Relaxed point defects in Ag2MgGeO4 (I-4)

Each is one defect in a periodic cell, named by the atoms that it adds and removes. Nearby atoms may have rearranged, and its site needn't be the most stable one. Unless it was free, the lattice is the bulk crystal's, which may come from another functional.

One interstitial Ga atom (Ag16GaGe8Mg8O32, charge +3), loosely relaxed in r2SCAN:
65
Lattice="-10.1082 0 0 0 -10.1082 0 -5.0541 -5.0541 8.5989" pbc="T T T"
Mg -7.625 -7.699 0.12
Ag -4.974 -0.175 0.128
Ag -0.065 -0.058 0.076
Mg -2.413 -7.598 0.171
O -8.347 -3.847 0.94
O -3.394 -4.149 0.989
O -6.621 -6.258 1.113
O -6.822 -1.163 1.123
O -3.267 -8.974 1.232
O -1.423 -6.276 1.24
O -1.796 -1.342 1.175
O -8.513 -8.929 1.325
Ga -4.888 -5.407 1.342
Ag -10.081 -2.558 1.786
Ge -7.55 -4.957 2.019
Ge -2.286 -5.042 2.139
Ge -7.697 -10.215 2.234
Ge -2.495 -10.222 2.236
Ag -5.124 -8.17 2.156
Ag -5.115 -2.246 2.333
Ag -10.075 -7.625 2.455
O -5.952 -4.325 2.618
O -3.765 -5.894 2.842
O -8.83 -11.169 3.208
O -11.458 -4.063 3.231
O -3.706 -10.984 3.292
O -11.435 -9.427 3.284
O -8.565 -5.566 3.286
O -6.545 -9.437 3.362
Ag -7.609 -7.513 4.062
Ag -2.499 -7.593 4.247
Mg -4.965 -5.016 4.244
Mg -10.006 -4.785 4.335
Mg -10.101 -10.269 4.369
Mg -5.045 -10.135 4.402
Ag -12.551 -12.526 4.627
Ag -7.611 -12.518 4.611
O -5.875 -6.373 5.249
O -10.896 -6.282 5.183
O -9.307 -8.755 5.354
O -4.207 -8.687 5.37
O -4.263 -3.664 5.402
O -5.879 -11.415 5.593
O -10.811 -11.479 5.741
O -9.176 -3.679 5.738
Ag -7.514 -9.919 6.166
Ge -10.083 -7.414 6.256
Ag -7.418 -5.082 6.318
Ag -12.611 -5.028 6.28
Ge -5.063 -7.489 6.366
Ag -12.836 -10.112 6.469
Ge -5.047 -12.668 6.55
Ge -10.117 -12.735 6.801
O -11.333 -8.221 7.259
O -6.252 -8.319 7.395
O -8.903 -6.701 7.354
O -14 -6.616 7.367
O -6.251 -13.49 7.54
Ag -10.11 -9.925 7.545
O -11.35 -13.657 7.645
O -13.943 -11.859 7.564
O -9.165 -11.821 8.088
Ag -5.113 -10.033 8.377
Mg -7.677 -7.637 8.535
Mg -12.643 -7.458 8.464

One interstitial Ga atom (Ag16GaGe8Mg8O32, charge +1), loosely relaxed in r2SCAN:
65
Lattice="-10.1082 0 0 0 -10.1082 0 -5.0541 -5.0541 8.5989" pbc="T T T"
Mg -7.684 -7.516 0.092
Ag -5.131 -5.516 0.092
Ag -5.202 -10.077 0.199
Mg -7.707 -2.5 0.209
O -3.168 -3.908 0.674
Ga -4.761 -2.802 0.679
O -3.273 -8.942 0.876
O -1.629 -6.245 0.898
O -1.574 -1.183 1.002
O -6.94 -1.055 1.226
O -8.521 -8.805 1.252
O -6.89 -6.186 1.264
O -8.51 -3.826 1.365
Ge -2.484 -5.059 1.88
Ge -2.459 -10.081 1.965
Ag -4.995 -7.709 2.053
Ag -10.208 -7.477 2.248
Ge -7.661 -9.951 2.287
Ag -10.15 -2.401 2.332
Ge -7.709 -5.066 2.361
O -3.801 -5.809 2.8
Ag -5.444 -2.34 2.925
O -3.663 -10.808 3.029
O -11.429 -9.253 3.042
O -11.511 -4.255 3.023
O -6.39 -9.146 3.249
O -8.897 -5.95 3.335
O -8.777 -10.794 3.377
O -6.597 -4.321 3.522
Ag -2.52 -7.442 3.962
Ag -2.555 -2.466 4.027
Mg -4.9 -9.955 4.248
Mg -4.939 -5.083 4.2
Mg -10.275 -10.078 4.348
Mg -10.325 -5.092 4.322
Ag -7.903 -12.623 4.363
Ag -7.639 -7.579 4.554
O -5.697 -11.502 5.146
O -5.704 -6.465 5.312
O -4.054 -3.771 5.335
O -11.078 -11.488 5.426
O -3.881 -8.745 5.368
O -9.443 -8.77 5.5
O -9.461 -3.828 5.504
O -11.131 -6.382 5.55
Ag -7.514 -5.079 6.123
Ag -7.513 -10.183 6.161
Ge -4.953 -12.668 6.272
Ge -4.845 -7.62 6.338
Ge -10.205 -12.644 6.454
Ge -10.216 -7.55 6.478
Ag -12.54 -10.08 6.69
Ag -12.657 -4.963 6.769
O -6.232 -13.488 7.188
O -6.093 -8.562 7.182
O -8.892 -11.769 7.292
O -13.977 -11.833 7.396
O -13.96 -6.778 7.529
O -8.988 -6.898 7.65
O -11.298 -13.361 7.651
O -11.185 -8.317 7.817
Mg -7.227 -7.546 8.323
Mg -7.508 -12.639 8.366
Ag -15.09 -15.005 8.499
Ag -14.983 -10.076 8.554

One interstitial Ga atom (Ag16GaGe8Mg8O32, charge +2, atomic moments summing to 0.8 μB), loosely relaxed in r2SCAN:
65
Lattice="-10.1082 0 0 0 -10.1082 0 -5.0541 -5.0541 8.5989" pbc="T T T"
Mg -7.687 -7.525 0.078
Ag -5.143 -5.585 0.086
Ag -5.213 -10.033 0.217
Mg -7.758 -2.474 0.191
Ga -4.788 -2.78 0.641
O -3.213 -3.884 0.748
O -3.276 -8.956 0.878
O -1.631 -6.234 0.916
O -1.572 -1.2 1.016
O -8.498 -8.834 1.245
O -6.899 -6.172 1.231
O -6.876 -1.103 1.245
O -8.538 -3.811 1.342
Ge -2.49 -5.062 1.912
Ge -2.474 -10.107 1.96
Ag -4.992 -7.713 2.069
Ag -10.192 -7.486 2.227
Ge -7.633 -9.975 2.28
Ge -7.7 -5.035 2.32
Ag -10.162 -2.41 2.359
O -3.793 -5.837 2.828
O -3.724 -10.868 2.983
O -11.506 -4.269 3.049
Ag -5.36 -2.348 2.953
O -11.481 -9.279 3.072
O -6.38 -9.152 3.243
O -8.843 -5.919 3.341
O -8.771 -10.804 3.355
O -6.504 -4.233 3.376
Ag -2.49 -7.439 3.964
Ag -2.497 -2.472 4.074
Mg -4.944 -5.096 4.2
Mg -10.263 -10.077 4.341
Mg -4.894 -9.942 4.255
Mg -10.3 -5.1 4.333
Ag -7.909 -12.623 4.375
Ag -7.671 -7.609 4.574
O -5.693 -11.512 5.119
O -5.755 -6.457 5.303
O -4.068 -3.762 5.31
O -11.058 -11.476 5.44
O -3.89 -8.722 5.37
O -9.457 -8.776 5.53
O -9.432 -3.83 5.516
O -11.116 -6.388 5.571
Ag -7.501 -10.198 6.137
Ag -7.505 -5.057 6.079
Ge -4.957 -12.669 6.268
Ge -4.873 -7.602 6.33
Ge -10.188 -12.641 6.457
Ge -10.218 -7.553 6.514
Ag -12.56 -10.087 6.657
Ag -12.668 -4.95 6.762
O -6.239 -13.482 7.183
O -6.108 -8.556 7.178
O -8.877 -11.758 7.294
O -13.984 -11.835 7.391
O -13.99 -6.739 7.509
O -11.302 -13.367 7.627
O -9.003 -6.891 7.698
O -11.197 -8.302 7.874
Mg -7.238 -7.565 8.344
Mg -7.503 -12.638 8.382
Ag -5.006 -14.978 8.501
Ag -14.983 -10.076 8.528
